Relaxed structures: Fm-3m TiN(100) on P63/mmc Hf(10-11)

6 cells of TiN(100) on 3 of Hf(10-11), with [01-1] along [2-1-1-3]; the film is strained by +3.7% and −1.9% in the plane and −0.1% along its normal. The learned potential PET-MAD placed the film on the substrate, for up to three pairs of terminations. DFT then relaxed up to 6 Å on each side of the interface, with the rest of the substrate held and the rest of the film rigid, and the same atoms of each slab alone.

The interface (30 Hf, 36 N and 36 Ti atoms), relaxed in r2SCAN+rVV10:
102
Lattice="1.5914 5.7287 0 -9.5482 0 0 0 0 35.84" pbc="T T F"
Hf -6.365 1.159 6.592
Hf -3.182 1.159 6.592
Hf 0.001 1.159 6.592
Hf -6.37 4.307 6.959
Hf -3.187 4.307 6.959
Hf -0.004 4.307 6.959
Hf -7.954 2.428 8.843
Hf -4.772 2.428 8.843
Hf -1.589 2.428 8.843
Hf -7.96 5.523 9.316
Hf -4.777 5.523 9.316
Hf -1.594 5.523 9.316
Hf -6.365 3.735 11.33
Hf -3.183 3.735 11.33
Hf 0 3.735 11.33
Hf -7.957 1.092 11.733
Hf -4.774 1.092 11.733
Hf -1.591 1.092 11.733
Hf -8.052 4.967 13.726
Hf -1.653 4.996 13.843
Hf -4.787 5.214 13.829
Hf 0.017 2.283 14.012
Hf -3.087 2.294 14.148
Hf -6.171 2.559 14.129
Hf -1.644 0.379 16.408
Hf -4.761 0.917 16.389
Hf -7.788 1.825 16.527
Hf -1.002 3.28 16.531
Hf -4.025 3.827 16.489
Hf -6.905 4.692 16.512
N -1.825 0.146 18.628
N -4.749 1.022 18.622
N -7.678 1.959 18.67
N -1.039 3.009 18.679
N -3.959 3.884 18.667
N -6.871 4.829 18.676
Ti -6.593 0.029 18.784
Ti 0.02 1.058 18.79
Ti -2.901 2.019 18.777
Ti -5.816 2.888 18.782
Ti 0.822 3.936 18.791
Ti -2.102 4.911 18.78
N -6.606 0.074 20.807
Ti -1.826 0.092 20.77
Ti -4.751 1.04 20.777
N 0.021 1.044 20.816
Ti -7.673 1.986 20.779
N -2.892 2.001 20.8
N -5.811 2.94 20.804
Ti -1.044 2.969 20.781
Ti -3.954 3.899 20.779
N 0.821 3.906 20.816
Ti -6.867 4.849 20.78
N -2.099 4.867 20.806
Ti -6.607 0.08 22.887
N -1.833 0.089 22.908
N -4.747 1.037 22.908
Ti 0.026 1.041 22.892
N -7.668 1.994 22.911
Ti -2.891 1.998 22.888
Ti -5.81 2.936 22.891
N -1.035 2.95 22.911
N -3.954 3.902 22.909
Ti 0.817 3.908 22.89
N -6.872 4.857 22.911
Ti -2.097 4.865 22.89
N -6.605 0.084 24.986
Ti -1.833 0.086 25.014
Ti -4.75 1.041 25.014
N 0.026 1.038 24.986
Ti -7.668 1.996 25.014
N -2.891 1.993 24.986
N -5.809 2.948 24.986
Ti -1.037 2.951 25.014
Ti -3.954 3.906 25.014
N 0.822 3.903 24.986
Ti -6.872 4.86 25.014
N -2.096 4.858 24.986
Ti -6.607 0.084 27.09
N -1.831 0.083 27.11
N -4.748 1.038 27.11
Ti 0.024 1.038 27.09
N -7.666 1.993 27.11
Ti -2.893 1.993 27.09
Ti -5.811 2.948 27.09
N -1.035 2.947 27.11
N -3.953 3.902 27.11
Ti 0.82 3.903 27.09
N -6.87 4.857 27.11
Ti -2.098 4.858 27.09
Ti -1.831 0.083 29.083
Ti -4.748 1.038 29.083
Ti -7.666 1.993 29.083
Ti -1.035 2.947 29.083
Ti -3.953 3.902 29.083
Ti -6.87 4.857 29.083
N -6.605 0.085 29.257
N 0.026 1.039 29.257
N -2.891 1.994 29.257
N -5.809 2.949 29.257
N 0.822 3.904 29.257
N -2.096 4.858 29.257

The strained slab of Fm-3m TiN(100) alone (36 N and 36 Ti atoms), relaxed in r2SCAN+rVV10:
72
Lattice="1.5914 5.7287 0 -9.5482 0 0 0 0 24" pbc="T T F"
N -1.819 0.082 6.702
N -4.737 1.037 6.702
N -7.654 1.992 6.702
N -1.024 2.946 6.702
N -3.941 3.901 6.702
N -6.859 4.856 6.702
Ti -6.594 0.082 6.868
Ti 0.037 1.037 6.868
Ti -2.88 1.991 6.868
Ti -5.798 2.945 6.868
Ti 0.833 3.901 6.868
Ti -2.085 4.856 6.868
N -6.594 0.082 8.836
N 0.038 1.036 8.836
N -2.88 1.992 8.836
N -5.797 2.946 8.836
N 0.833 3.901 8.836
N -2.084 4.855 8.836
Ti -1.819 0.083 8.873
Ti -4.736 1.036 8.873
Ti -7.654 1.992 8.873
Ti -1.023 2.946 8.873
Ti -3.941 3.902 8.873
Ti -6.859 4.856 8.873
Ti -6.593 0.081 10.928
Ti 0.038 1.037 10.928
Ti -2.88 1.991 10.928
Ti -5.797 2.946 10.928
Ti 0.833 3.901 10.928
Ti -2.084 4.856 10.928
N -1.818 0.081 10.976
N -4.737 1.037 10.976
N -7.654 1.991 10.976
N -1.023 2.946 10.976
N -3.94 3.9 10.976
N -6.858 4.856 10.976
N -6.592 0.081 13.041
N 0.039 1.036 13.041
N -2.879 1.99 13.041
N -5.796 2.945 13.041
N 0.834 3.9 13.041
N -2.083 4.855 13.041
Ti -1.82 0.084 13.068
Ti -4.737 1.038 13.068
Ti -7.655 1.993 13.068
Ti -1.024 2.948 13.068
Ti -3.942 3.903 13.068
Ti -6.859 4.857 13.068
Ti -6.594 0.081 15.145
Ti 0.037 1.035 15.145
Ti -2.881 1.99 15.145
Ti -5.798 2.945 15.145
Ti 0.833 3.9 15.145
Ti -2.085 4.855 15.145
N -1.818 0.08 15.165
N -4.736 1.035 15.165
N -7.653 1.99 15.165
N -1.022 2.944 15.165
N -3.94 3.899 15.165
N -6.857 4.854 15.165
Ti -1.818 0.08 17.138
Ti -4.736 1.035 17.138
Ti -7.653 1.99 17.138
Ti -1.022 2.945 17.138
Ti -3.94 3.899 17.138
Ti -6.857 4.854 17.138
N -6.592 0.082 17.312
N 0.039 1.036 17.312
N -2.879 1.991 17.312
N -5.796 2.946 17.312
N 0.835 3.901 17.312
N -2.083 4.855 17.312
